Relaxed structures: C2/c Pd5B2(100) on P63/mmc Ru(0001)

3 cells of Pd5B2(100) on 13 of Ru(0001), with [01-1] along [5-4-10]; the film is strained by +4.1% and −3.4% in the plane and +0.2% along its normal. The learned potential PET-MAD placed the film on the substrate, for up to three pairs of terminations. DFT then relaxed up to 6 Å on each side of the interface, with the rest of the substrate held and the rest of the film rigid, and the same atoms of each slab alone.

The interface (24 B, 60 Pd and 78 Ru atoms), relaxed in r2SCAN+rVV10:
162
Lattice="-1.3496 7.0126 0 -10.7966 -4.6751 0 0 0 38.4" pbc="T T F"
Ru -10.796 -3.118 7.269
Ru -8.097 -3.118 7.269
Ru -9.446 -0.78 7.269
Ru -6.747 -0.78 7.269
Ru -4.048 -0.78 7.269
Ru -10.796 1.557 7.269
Ru -8.097 1.557 7.269
Ru -5.397 1.557 7.269
Ru -2.698 1.557 7.269
Ru -6.747 3.895 7.269
Ru -4.048 3.895 7.269
Ru -1.349 3.895 7.269
Ru -2.698 6.232 7.269
Ru -9.447 -3.896 9.321
Ru -10.796 -1.558 9.321
Ru -8.097 -1.558 9.321
Ru -5.398 -1.558 9.321
Ru -9.447 0.78 9.321
Ru -6.748 0.78 9.321
Ru -4.049 0.78 9.321
Ru -1.349 0.78 9.321
Ru -8.097 3.117 9.321
Ru -5.398 3.117 9.321
Ru -2.699 3.117 9.321
Ru -4.049 5.455 9.321
Ru -1.349 5.455 9.321
Ru -10.797 -3.118 11.473
Ru -8.098 -3.118 11.473
Ru -9.448 -0.78 11.473
Ru -6.749 -0.78 11.473
Ru -4.049 -0.78 11.473
Ru -10.797 1.557 11.473
Ru -8.098 1.557 11.473
Ru -5.399 1.557 11.473
Ru -2.7 1.557 11.473
Ru -6.749 3.895 11.473
Ru -4.049 3.895 11.473
Ru -1.35 3.895 11.473
Ru -2.7 6.232 11.473
Ru -9.443 -3.899 13.597
Ru -10.801 -1.553 13.593
Ru -5.397 -1.553 13.622
Ru -8.088 -1.55 13.605
Ru -9.443 0.784 13.596
Ru -6.743 0.773 13.608
Ru -4.045 0.756 13.615
Ru -1.35 0.771 13.625
Ru -8.086 3.12 13.61
Ru -5.389 3.114 13.617
Ru -2.706 3.121 13.616
Ru -4.062 5.445 13.624
Ru -1.35 5.451 13.607
Ru -10.773 -3.12 15.711
Ru -8.107 -3.107 15.692
Ru -9.457 -0.75 15.688
Ru -5.387 1.539 15.74
Ru -10.773 1.581 15.729
Ru -8.1 1.564 15.743
Ru -2.692 1.575 15.714
Ru -6.735 3.91 15.733
Ru -1.377 3.873 15.727
Ru -6.744 -0.763 15.782
Ru -4.059 -0.824 15.807
Ru -4.037 3.88 15.772
Ru -2.721 6.212 15.759
Ru -10.825 -1.586 17.743
Ru -1.298 0.784 17.747
Ru -1.319 5.472 17.73
Ru -8.189 -1.513 17.756
Ru -3.963 0.752 17.755
Ru -9.455 0.852 17.817
Ru -5.391 3.045 17.807
Ru -8.14 3.141 17.753
Ru -9.484 -3.929 17.869
Ru -6.799 0.818 17.88
Ru -5.45 -1.572 17.991
Ru -4.063 5.405 17.952
Ru -2.659 3.068 18.073
B -7.166 -0.7 19.414
B -4.165 -0.767 19.514
B -0.138 -0.025 19.49
B -8.761 2.184 19.57
B -4.213 3.362 19.553
B -1.069 3.163 19.676
Pd -9.818 -0.692 19.941
Pd -8.094 -2.813 19.975
Pd -2.354 0.241 20.014
Pd -5.087 1.249 19.979
Pd -6.783 3.353 19.987
Pd -2.12 4.975 20.067
Pd -10.558 1.828 20.707
Pd -7.771 0.862 20.848
Pd -10.923 -3.02 20.866
Pd -5.911 -1.184 20.995
Pd -4.688 4.803 21.013
Pd -2.846 2.64 21.073
Pd -11.379 -0.5 22.179
Pd -3.837 0.283 22.241
Pd -8.299 3.352 22.224
Pd -8.666 -1.458 22.256
Pd -5.593 2.468 22.289
Pd -2.371 6.415 22.278
B -6.943 -1.912 23.428
B -11.469 1.212 23.447
B -3.81 2.036 23.424
Pd -9.557 -3.793 23.53
B -10.425 -1.873 23.485
B -2.796 -1.08 23.475
Pd -9.226 0.982 23.492
B -7.32 1.995 23.524
Pd -6.429 0.104 23.567
Pd -1.546 1.807 23.567
Pd -3.252 4.04 23.567
Pd -6.059 4.902 23.588
Pd -8.67 -1.447 24.92
Pd -11.333 -0.434 24.853
Pd -3.685 0.345 24.853
Pd -5.521 2.449 24.92
Pd -8.184 3.462 24.853
Pd -2.372 6.345 24.92
Pd -10.79 -2.874 26.119
Pd -5.975 -1.236 26.094
Pd -7.641 1.022 26.119
Pd -10.474 1.881 26.094
Pd -2.826 2.66 26.094
Pd -4.492 4.918 26.119
B -8.563 -3.144 26.354
B -9.532 0.018 26.378
B -5.414 0.752 26.354
B -1.884 0.797 26.378
B -6.383 3.914 26.378
B -2.265 4.648 26.354
Pd -8.685 -1.446 27.619
Pd -11.333 -0.373 27.567
Pd -3.685 0.406 27.567
Pd -5.536 2.45 27.619
Pd -8.184 3.523 27.567
Pd -2.387 6.346 27.619
Pd -9.585 -3.885 28.501
Pd -6.436 0.011 28.501
Pd -9.065 1.095 28.492
Pd -1.418 1.874 28.492
Pd -3.287 3.907 28.501
Pd -5.916 4.991 28.492
B -8.228 -0.29 29.872
B -4.824 -0.341 29.866
B -0.58 0.489 29.872
B -9.323 2.775 29.866
B -5.079 3.606 29.872
B -1.675 3.555 29.866
Pd -10.158 -1.289 29.999
Pd -2.51 -0.509 29.999
Pd -7.009 2.607 29.999
Pd -7.389 -2.243 30.071
Pd -4.24 1.653 30.071
Pd -1.091 5.549 30.071
Pd -9.681 -3.745 31.141
Pd -6.532 0.151 31.141
Pd -3.383 4.047 31.141
Pd -4.694 -1.977 31.151
Pd -9.192 1.139 31.151
Pd -1.545 1.918 31.151

The strained slab of C2/c Pd5B2(100) alone (24 B and 60 Pd atoms), relaxed in r2SCAN+rVV10:
84
Lattice="-1.3496 7.0126 0 -10.7966 -4.6751 0 0 0 25.6" pbc="T T F"
Pd -8.292 -2.816 7.106
Pd -5.143 1.08 7.106
Pd -1.994 4.976 7.106
Pd -9.836 -0.425 7.188
Pd -2.189 0.354 7.188
Pd -6.687 3.472 7.188
B -7.786 -0.939 7.622
B -4.03 -0.562 7.567
B -8.529 2.555 7.567
B -4.637 2.956 7.622
B -0.881 3.335 7.566
B -1.488 6.853 7.622
Pd -10.781 -2.953 8.409
Pd -5.87 -1.196 8.448
Pd -7.632 0.943 8.409
Pd -10.368 1.921 8.448
Pd -2.721 2.7 8.448
Pd -4.483 4.838 8.409
Pd -11.306 -0.485 9.546
Pd -3.657 0.294 9.546
Pd -8.156 3.411 9.546
Pd -8.573 -1.43 9.578
Pd -5.424 2.465 9.578
Pd -2.275 6.362 9.578
B -10.448 -1.885 10.869
B -6.911 -1.846 10.872
B -2.8 -1.106 10.869
B -11.409 1.271 10.872
B -7.299 2.011 10.869
B -3.762 2.05 10.872
Pd -9.496 -3.744 10.957
Pd -6.348 0.152 10.957
Pd -9.179 0.986 10.961
Pd -1.532 1.765 10.961
Pd -3.199 4.048 10.957
Pd -6.031 4.882 10.962
Pd -11.335 -0.423 12.206
Pd -3.688 0.356 12.206
Pd -8.186 3.472 12.206
Pd -8.673 -1.436 12.273
Pd -5.524 2.46 12.273
Pd -2.375 6.356 12.273
Pd -5.978 -1.225 13.447
Pd -10.476 1.892 13.447
Pd -2.829 2.671 13.447
Pd -10.793 -2.863 13.472
Pd -7.644 1.033 13.472
Pd -4.495 4.929 13.472
B -8.566 -3.133 13.707
B -9.534 0.029 13.731
B -5.417 0.763 13.707
B -1.887 0.808 13.731
B -6.385 3.924 13.731
B -2.268 4.659 13.707
Pd -11.335 -0.362 14.92
Pd -3.688 0.417 14.92
Pd -8.186 3.534 14.92
Pd -8.688 -1.435 14.972
Pd -5.538 2.461 14.972
Pd -2.389 6.356 14.972
Pd -9.068 1.106 15.845
Pd -1.42 1.885 15.845
Pd -5.919 5.002 15.845
Pd -9.588 -3.874 15.854
Pd -6.439 0.022 15.854
Pd -3.29 3.918 15.854
B -8.23 -0.279 17.225
B -4.827 -0.33 17.219
B -0.583 0.5 17.225
B -9.325 2.786 17.219
B -5.081 3.617 17.225
B -1.678 3.565 17.219
Pd -7.391 -2.232 17.424
Pd -10.16 -1.278 17.352
Pd -2.513 -0.499 17.352
Pd -4.242 1.664 17.424
Pd -7.011 2.618 17.352
Pd -1.093 5.56 17.424
Pd -9.683 -3.734 18.494
Pd -4.696 -1.967 18.504
Pd -6.534 0.162 18.494
Pd -9.195 1.15 18.504
Pd -1.547 1.929 18.504
Pd -3.385 4.058 18.494

The interface (24 B, 60 Pd and 78 Ru atoms), relaxed in r2SCAN+rVV10:
162
Lattice="-1.3496 7.0126 0 -10.7966 -4.6751 0 0 0 38.4" pbc="T T F"
Ru -10.796 -3.118 7.253
Ru -8.097 -3.118 7.253
Ru -9.446 -0.78 7.253
Ru -6.747 -0.78 7.253
Ru -4.048 -0.78 7.253
Ru -10.796 1.557 7.253
Ru -8.097 1.557 7.253
Ru -5.397 1.557 7.253
Ru -2.698 1.557 7.253
Ru -6.747 3.895 7.253
Ru -4.048 3.895 7.253
Ru -1.349 3.895 7.253
Ru -2.698 6.232 7.253
Ru -9.447 -3.896 9.305
Ru -10.796 -1.558 9.305
Ru -8.097 -1.558 9.305
Ru -5.398 -1.558 9.305
Ru -9.447 0.78 9.305
Ru -6.748 0.78 9.305
Ru -4.049 0.78 9.305
Ru -1.349 0.78 9.305
Ru -8.097 3.117 9.305
Ru -5.398 3.117 9.305
Ru -2.699 3.117 9.305
Ru -4.049 5.455 9.305
Ru -1.349 5.455 9.305
Ru -10.797 -3.118 11.456
Ru -8.098 -3.118 11.456
Ru -9.448 -0.78 11.456
Ru -6.749 -0.78 11.456
Ru -4.049 -0.78 11.456
Ru -10.797 1.557 11.456
Ru -8.098 1.557 11.456
Ru -5.399 1.557 11.456
Ru -2.7 1.557 11.456
Ru -6.749 3.895 11.456
Ru -4.049 3.895 11.456
Ru -1.35 3.895 11.456
Ru -2.7 6.232 11.456
Ru -9.451 -3.908 13.612
Ru -10.798 -1.57 13.612
Ru -8.101 -1.563 13.603
Ru -5.398 -1.559 13.598
Ru -9.453 0.775 13.597
Ru -6.751 0.774 13.598
Ru -4.046 0.78 13.608
Ru -1.355 0.77 13.605
Ru -8.097 3.112 13.601
Ru -5.397 3.112 13.601
Ru -2.697 3.111 13.614
Ru -1.355 5.446 13.611
Ru -4.049 5.453 13.612
Ru -10.801 -3.148 15.738
Ru -8.102 -3.116 15.723
Ru -9.439 -0.782 15.726
Ru -6.751 -0.804 15.71
Ru -4.067 -0.768 15.721
Ru -10.807 1.533 15.733
Ru -8.116 1.545 15.718
Ru -5.41 1.56 15.724
Ru -6.728 3.905 15.715
Ru -4.057 3.884 15.733
Ru -1.347 3.892 15.731
Ru -2.697 1.563 15.759
Ru -2.702 6.224 15.753
Ru -10.736 -1.611 17.749
Ru -6.797 0.736 17.721
Ru -8.077 3.135 17.71
Ru -4.104 5.444 17.748
Ru -9.437 -3.927 17.776
Ru -8.113 -1.562 17.797
Ru -5.411 -1.587 17.797
Ru -9.454 0.78 17.811
Ru -4.072 0.848 17.772
Ru -1.348 0.766 17.819
Ru -5.398 3.113 17.811
Ru -2.715 3.133 17.801
Ru -1.357 5.427 17.812
Pd -9.425 -2.573 20.026
Pd -4.025 -0.428 20.004
Pd -0.984 3.519 20.036
Pd -6.16 1.347 20.062
Pd -8.636 2.674 20.094
Pd -3.024 5.237 20.061
Pd -6.715 -1.523 20.282
Pd -11.19 1.605 20.307
Pd -3.566 2.368 20.313
Pd -8.963 0.019 20.504
Pd -5.805 3.975 20.495
Pd -1.305 0.845 20.578
B -10.152 -3.735 21.51
B -10.845 -0.118 21.504
B -7.036 0.186 21.456
B -3.219 0.657 21.52
B -7.69 3.789 21.488
B -3.872 4.066 21.469
Pd -8.287 -3.36 22.511
Pd -10.679 -1.975 22.538
Pd -3.01 -1.206 22.541
Pd -5.142 0.489 22.498
Pd -7.512 1.924 22.545
Pd -1.991 4.408 22.519
Pd -7.764 -0.725 23.2
Pd -0.12 0.045 23.223
Pd -4.631 3.153 23.195
Pd -5.619 -2.411 23.272
Pd -10.119 0.702 23.278
Pd -2.48 1.478 23.292
B -8.182 0.807 24.547
B -5.032 4.698 24.543
B -7.266 -2.348 24.598
B -11.761 0.762 24.611
B -4.127 1.545 24.604
B -0.54 1.584 24.56
Pd -9.434 -2.167 24.951
Pd -4.518 -0.452 24.968
Pd -6.283 1.723 24.958
Pd -9.019 2.667 24.965
Pd -1.373 3.446 24.974
Pd -3.137 5.618 24.959
Pd -7.28 -0.677 25.977
Pd -9.943 0.336 26.044
Pd -2.295 1.115 26.044
Pd -11.778 2.44 25.977
Pd -4.131 3.219 25.977
Pd -6.794 4.232 26.044
Pd -8.11 -2.984 27.271
Pd -10.953 -2.145 27.29
Pd -3.305 -1.366 27.29
Pd -4.961 0.912 27.271
Pd -7.804 1.75 27.29
Pd -1.812 4.808 27.271
B -9.06 -1.126 27.404
B -5.537 -1.083 27.382
B -1.413 -0.347 27.404
B -10.035 2.033 27.382
B -5.911 2.77 27.404
B -2.388 2.812 27.382
Pd -7.191 -0.665 28.659
Pd -9.944 0.263 28.697
Pd -2.297 1.042 28.697
Pd -11.69 2.451 28.659
Pd -4.042 3.231 28.659
Pd -6.795 4.159 28.697
Pd -9.367 -2.183 29.835
Pd -4.5 -0.462 29.809
Pd -6.218 1.713 29.835
Pd -8.999 2.654 29.809
Pd -1.351 3.434 29.809
Pd -3.068 5.609 29.835
B -9.553 -4.073 30.626
B -6.404 -0.177 30.626
B -3.255 3.719 30.626
B -10.286 -0.599 30.673
B -2.638 0.18 30.673
B -7.137 3.297 30.673
Pd -8.425 0.327 31.073
Pd -0.778 1.106 31.073
Pd -5.276 4.223 31.073
Pd -6.883 -2.074 31.157
Pd -11.382 1.043 31.157
Pd -3.734 1.822 31.157

The strained slab of C2/c Pd5B2(100) alone (24 B and 60 Pd atoms), relaxed in r2SCAN+rVV10:
84
Lattice="-1.3496 7.0126 0 -10.7966 -4.6751 0 0 0 25.6" pbc="T T F"
Pd -9.312 -2.654 7.205
Pd -4.029 -0.482 7.246
Pd -6.163 1.241 7.205
Pd -8.527 2.634 7.246
Pd -0.88 3.413 7.246
Pd -3.014 5.137 7.204
Pd -6.67 -1.557 7.68
Pd -11.168 1.561 7.68
Pd -3.521 2.339 7.679
Pd -8.953 -0.031 7.905
Pd -1.306 0.748 7.905
Pd -5.804 3.865 7.904
B -10.128 -3.682 8.681
B -10.901 -0.19 8.731
B -6.978 0.213 8.681
B -3.254 0.589 8.731
B -7.751 3.705 8.731
B -3.829 4.109 8.68
Pd -8.283 -3.381 9.731
Pd -5.134 0.515 9.731
Pd -1.985 4.412 9.731
Pd -10.677 -2.004 9.778
Pd -3.03 -1.225 9.777
Pd -7.528 1.891 9.778
Pd -7.715 -0.735 10.471
Pd -0.067 0.045 10.471
Pd -10.119 0.639 10.54
Pd -2.471 1.417 10.54
Pd -4.565 3.162 10.471
Pd -6.97 4.534 10.54
B -7.274 -2.371 11.831
B -11.773 0.746 11.832
B -8.191 0.797 11.788
B -4.125 1.525 11.831
B -0.543 1.577 11.788
B -5.042 4.693 11.788
Pd -9.443 -2.171 12.181
Pd -4.547 -0.466 12.203
Pd -6.294 1.725 12.181
Pd -9.046 2.651 12.203
Pd -1.399 3.43 12.203
Pd -3.145 5.621 12.181
Pd -7.301 -0.69 13.222
Pd -11.8 2.426 13.222
Pd -4.152 3.205 13.222
Pd -9.964 0.322 13.288
Pd -2.316 1.101 13.288
Pd -6.815 4.218 13.288
Pd -8.132 -2.997 14.515
Pd -10.974 -2.159 14.534
Pd -3.326 -1.38 14.534
Pd -4.982 0.898 14.515
Pd -7.825 1.737 14.534
Pd -1.833 4.794 14.515
B -9.081 -1.14 14.648
B -5.558 -1.097 14.626
B -1.434 -0.36 14.648
B -10.056 2.02 14.626
B -5.932 2.756 14.648
B -2.409 2.799 14.626
Pd -7.212 -0.679 15.903
Pd -9.966 0.25 15.941
Pd -2.318 1.029 15.941
Pd -11.711 2.438 15.903
Pd -4.063 3.217 15.903
Pd -6.816 4.145 15.941
Pd -9.388 -2.196 17.08
Pd -4.521 -0.476 17.053
Pd -6.239 1.7 17.08
Pd -9.02 2.641 17.053
Pd -1.372 3.42 17.053
Pd -3.09 5.596 17.08
B -9.574 -4.086 17.87
B -10.307 -0.612 17.917
B -6.425 -0.19 17.87
B -2.659 0.167 17.917
B -7.158 3.283 17.917
B -3.276 3.705 17.87
Pd -8.447 0.313 18.317
Pd -0.799 1.093 18.317
Pd -5.298 4.209 18.317
Pd -6.904 -2.088 18.402
Pd -11.403 1.029 18.402
Pd -3.755 1.808 18.402

The interface (24 B, 60 Pd and 78 Ru atoms), relaxed in r2SCAN+rVV10:
162
Lattice="-1.3496 7.0126 0 -10.7966 -4.6751 0 0 0 38.4" pbc="T T F"
Ru -10.796 -3.118 7.115
Ru -8.097 -3.118 7.115
Ru -9.446 -0.78 7.115
Ru -6.747 -0.78 7.115
Ru -4.048 -0.78 7.115
Ru -10.796 1.557 7.115
Ru -8.097 1.557 7.115
Ru -5.397 1.557 7.115
Ru -2.698 1.557 7.115
Ru -6.747 3.895 7.115
Ru -4.048 3.895 7.115
Ru -1.349 3.895 7.115
Ru -2.698 6.232 7.115
Ru -9.447 -3.896 9.168
Ru -10.796 -1.558 9.168
Ru -8.097 -1.558 9.168
Ru -5.398 -1.558 9.168
Ru -9.447 0.78 9.168
Ru -6.748 0.78 9.168
Ru -4.049 0.78 9.168
Ru -1.349 0.78 9.168
Ru -8.097 3.117 9.168
Ru -5.398 3.117 9.168
Ru -2.699 3.117 9.168
Ru -4.049 5.455 9.168
Ru -1.349 5.455 9.168
Ru -10.797 -3.118 11.319
Ru -8.098 -3.118 11.319
Ru -9.448 -0.78 11.319
Ru -6.749 -0.78 11.319
Ru -4.049 -0.78 11.319
Ru -10.797 1.557 11.319
Ru -8.098 1.557 11.319
Ru -5.399 1.557 11.319
Ru -2.7 1.557 11.319
Ru -6.749 3.895 11.319
Ru -4.049 3.895 11.319
Ru -1.35 3.895 11.319
Ru -2.7 6.232 11.319
Ru -9.458 -3.896 13.472
Ru -10.804 -1.562 13.47
Ru -8.109 -1.568 13.466
Ru -5.412 -1.572 13.478
Ru -9.457 0.773 13.475
Ru -6.761 0.767 13.476
Ru -4.068 0.769 13.465
Ru -1.362 0.776 13.458
Ru -8.114 3.105 13.471
Ru -5.413 3.113 13.462
Ru -2.714 3.108 13.461
Ru -4.059 5.445 13.467
Ru -1.362 5.447 13.462
Ru -10.843 -3.113 15.582
Ru -8.12 -3.122 15.615
Ru -9.462 -0.78 15.613
Ru -6.769 -0.803 15.604
Ru -4.07 -0.79 15.592
Ru -10.831 1.545 15.588
Ru -2.726 1.522 15.574
Ru -8.119 1.55 15.595
Ru -5.418 1.554 15.589
Ru -6.78 3.865 15.605
Ru -4.082 3.88 15.588
Ru -1.373 3.893 15.581
Ru -2.703 6.234 15.576
Ru -9.53 -3.904 17.598
Ru -5.405 -1.603 17.647
Ru -10.838 -1.494 17.628
Ru -6.73 0.738 17.625
Ru -2.745 3.062 17.577
Ru -4.046 5.458 17.594
Ru -8.113 -1.569 17.684
Ru -1.417 0.735 17.661
Ru -9.52 0.779 17.655
Ru -4.114 0.754 17.668
Ru -8.152 3.087 17.68
Ru -5.424 3.122 17.678
Ru -1.369 5.429 17.677
Pd -11.014 -2.751 19.855
Pd -5.633 -0.28 19.902
Pd -7.951 1.145 19.882
Pd -4.885 5.008 19.93
Pd -10.019 2.819 19.952
Pd -2.44 3.66 19.97
Pd -10.596 0.015 20.148
Pd -2.909 0.805 20.16
Pd -7.425 3.924 20.203
Pd -2.009 6.306 20.302
Pd -8.328 -1.524 20.43
Pd -5.178 2.334 20.361
B -2.544 -0.901 21.317
B -10.256 -1.635 21.393
B -6.445 -1.417 21.401
B -10.966 1.692 21.362
B -7.08 2.246 21.367
B -3.318 2.463 21.373
Pd -9.932 -3.493 22.388
Pd -4.512 -1.103 22.398
Pd -6.796 0.415 22.391
Pd -9.011 1.997 22.412
Pd -1.378 2.741 22.384
Pd -3.657 4.297 22.404
Pd -9.273 -0.921 23.111
Pd -1.608 -0.14 23.053
Pd -6.12 2.981 23.09
Pd -6.933 -2.363 23.216
Pd -11.441 0.72 23.169
Pd -3.793 1.519 23.203
B -8.915 -2.712 24.064
B -9.54 0.876 24.129
B -5.773 1.189 24.064
B -1.88 1.639 24.125
B -6.364 4.775 24.121
B -2.62 5.092 24.059
Pd -10.769 -3.235 25.015
Pd -7.62 0.661 25.015
Pd -4.471 4.557 25.015
Pd -4.962 -0.388 25.066
Pd -9.46 2.728 25.066
Pd -1.813 3.507 25.066
Pd -8.529 -1.763 25.959
Pd -10.365 0.307 26.014
Pd -2.718 1.087 26.014
Pd -5.38 2.133 25.959
Pd -7.216 4.203 26.014
Pd -2.231 6.029 25.959
B -8.602 -0.024 27.149
B -0.955 0.755 27.149
B -5.453 3.872 27.149
B -7.653 -3.207 27.18
B -4.504 0.689 27.18
B -1.355 4.585 27.18
Pd -6.395 -0.264 27.509
Pd -10.894 2.853 27.509
Pd -3.246 3.632 27.509
Pd -11.258 -1.955 27.575
Pd -3.61 -1.175 27.575
Pd -8.109 1.941 27.575
Pd -8.489 -1.702 28.627
Pd -5.34 2.194 28.627
Pd -2.191 6.09 28.627
Pd -10.344 0.373 28.679
Pd -2.696 1.152 28.679
Pd -7.195 4.268 28.679
Pd -4.885 -0.296 30.024
Pd -9.384 2.821 30.024
Pd -1.736 3.6 30.024
Pd -10.805 -3.265 30.077
B -10.237 -1.263 30.078
B -6.787 -1.298 30.057
B -2.59 -0.484 30.078
Pd -7.656 0.631 30.077
B -11.286 1.819 30.057
B -7.088 2.632 30.078
B -3.638 2.598 30.057
Pd -4.507 4.526 30.077
Pd -8.55 -1.739 31.27
Pd -10.373 0.414 31.328
Pd -2.725 1.193 31.328
Pd -5.402 2.157 31.27
Pd -7.224 4.31 31.328
Pd -2.252 6.053 31.27

The strained slab of C2/c Pd5B2(100) alone (24 B and 60 Pd atoms), relaxed in r2SCAN+rVV10:
84
Lattice="-1.3496 7.0126 0 -10.7966 -4.6751 0 0 0 25.6" pbc="T T F"
Pd -5.38 -0.335 7.039
Pd -8.049 0.636 6.99
Pd -0.402 1.415 6.99
Pd -9.879 2.781 7.039
Pd -2.231 3.56 7.039
Pd -4.9 4.531 6.99
B -11.304 -1.576 8.22
B -7.125 -0.792 8.244
B -3.657 -0.797 8.22
B -11.624 2.325 8.245
B -8.155 2.32 8.22
B -3.976 3.104 8.244
Pd -9.01 -1.785 8.326
Pd -10.735 0.41 8.29
Pd -3.087 1.189 8.29
Pd -5.861 2.111 8.326
Pd -7.586 4.306 8.29
Pd -2.712 6.007 8.326
Pd -7.996 0.671 9.633
Pd -0.349 1.45 9.634
Pd -4.847 4.567 9.633
Pd -5.372 -0.394 9.682
Pd -9.871 2.723 9.682
Pd -2.223 3.502 9.682
Pd -7.505 -1.801 10.81
Pd -10.278 -0.88 10.761
Pd -2.63 -0.101 10.761
Pd -4.356 2.095 10.81
Pd -7.129 3.015 10.761
Pd -1.207 5.991 10.81
B -9.386 -2.772 11.084
B -5.279 -2.035 11.148
B -9.778 1.082 11.148
B -6.237 1.124 11.083
B -2.13 1.861 11.148
B -3.088 5.02 11.083
Pd -8.019 0.747 12.302
Pd -0.371 1.527 12.302
Pd -4.87 4.643 12.302
Pd -5.36 -0.302 12.353
Pd -9.859 2.814 12.353
Pd -2.211 3.594 12.353
Pd -8.927 -1.676 13.247
Pd -5.778 2.219 13.247
Pd -2.629 6.115 13.247
Pd -10.764 0.394 13.301
Pd -3.116 1.173 13.301
Pd -7.615 4.29 13.301
B -9.001 0.062 14.436
B -1.353 0.841 14.436
B -5.852 3.958 14.436
B -8.051 -3.121 14.467
B -4.902 0.775 14.467
B -1.753 4.671 14.467
Pd -9.943 -4.073 14.796
Pd -6.794 -0.177 14.796
Pd -3.645 3.719 14.796
Pd -4.008 -1.089 14.862
Pd -8.507 2.027 14.862
Pd -0.859 2.807 14.862
Pd -8.887 -1.616 15.914
Pd -5.738 2.28 15.914
Pd -2.589 6.176 15.914
Pd -6.244 -2.658 15.966
Pd -10.742 0.459 15.966
Pd -3.095 1.238 15.966
B -7.186 -1.212 17.344
Pd -5.283 -0.21 17.311
B -11.684 1.905 17.344
B -4.037 2.684 17.344
Pd -9.782 2.907 17.311
Pd -2.134 3.686 17.311
B -10.636 -1.177 17.365
B -2.988 -0.398 17.365
Pd -8.055 0.717 17.364
Pd -0.407 1.496 17.364
B -7.487 2.719 17.365
Pd -4.906 4.613 17.364
Pd -6.273 -2.617 18.615
Pd -8.949 -1.652 18.557
Pd -10.771 0.5 18.615
Pd -3.124 1.279 18.615
Pd -5.8 2.243 18.557
Pd -2.651 6.139 18.557
